Relaxed point defects in CoAlFe3Si3 (R3)

Each is one defect in a periodic cell, named by the atoms that it adds and removes. Nearby atoms may have rearranged, and its site needn't be the most stable one. Unless it was free, the lattice is the bulk crystal's, which may come from another functional.

One Fe vacancy (Al9Co9Fe26Si27, net moment 35.5 μB), relaxed in r2SCAN:
71
Lattice="3.1405 -5.4394 7.8754 -6.2809 0 7.8754 -3.1405 -5.4394 -7.8754" pbc="T T T"
Co -3.133 -5.41 -6.674
Fe -2.315 -6.765 -3.004
Fe -4.671 -5.517 -3.029
Fe -2.467 -4.107 -2.971
Si -1.016 -2.382 -2.258
Si -1.521 -8.848 -2.231
Si -6.87 -5.135 -2.229
Al -3.149 -5.458 -1.14
Fe -2.414 -7.719 -0.398
Fe -5.451 -4.916 -0.378
Fe -1.544 -3.701 -0.393
Si -4.677 -7.019 0.398
Si -7.309 -5.955 0.39
Si -1.012 -5.986 0.357
Si -3.744 -3.335 0.391
Si -1.526 -1.568 0.383
Si -0.526 -8.732 0.487
Co -3.144 -5.455 1.18
Al -3.111 -9.059 1.48
Al -6.399 -3.608 1.487
Al -0.004 -3.625 1.467
Fe -5.443 -8.545 2.231
Fe -7.817 -7.315 2.233
Fe -1.473 -7.31 2.218
Fe -5.602 -5.875 2.229
Fe 0.657 -5.925 2.208
Fe -2.316 -3.099 2.227
Fe -4.685 -1.898 2.226
Fe -2.411 -0.436 2.242
Si -0.871 -9.55 2.972
Si -3.731 -6.949 3.008
Si -1.569 -5.187 3.02
Si -4.173 -4.163 3.004
Si -0.59 -1.53 3.021
Si -7.887 -5.174 3.063
Co -3.104 -9.062 3.788
Co 0.012 -3.657 3.78
Co -6.3 -3.613 3.783
Al 0.068 -7.377 4.029
Al -6.287 -7.25 4.1
Al -3.142 -1.817 4.101
Fe -5.573 -9.518 4.844
Fe 1.612 -5.544 4.848
Fe -2.302 -6.738 4.854
Fe -4.667 -5.518 4.85
Fe -2.432 -4.078 4.859
Fe -5.437 -1.294 4.87
Si -1.528 -8.828 5.64
Si -4.152 -7.794 5.61
Si -0.586 -5.171 5.617
Si -6.873 -5.136 5.63
Si -4.668 -3.387 5.632
Si -1.015 -2.373 5.644
Co -6.282 -7.253 6.415
Co 0.005 -7.264 6.403
Co -3.136 -1.815 6.428
Al -3.131 -5.443 6.726
Fe -4.666 -9.124 7.43
Fe -2.453 -7.712 7.487
Fe -5.446 -4.903 7.466
Fe 0.829 -4.928 7.481
Fe -1.524 -3.71 7.486
Fe -5.576 -2.258 7.478
Si -4.688 -6.998 8.216
Si -1.013 -5.993 8.267
Si -3.73 -3.322 8.265
Co -3.151 -5.444 9.054
Si -3.71 -6.921 10.915
Si -1.507 -5.199 10.884
Si -4.139 -4.17 10.897
Al -3.137 -5.42 14.611
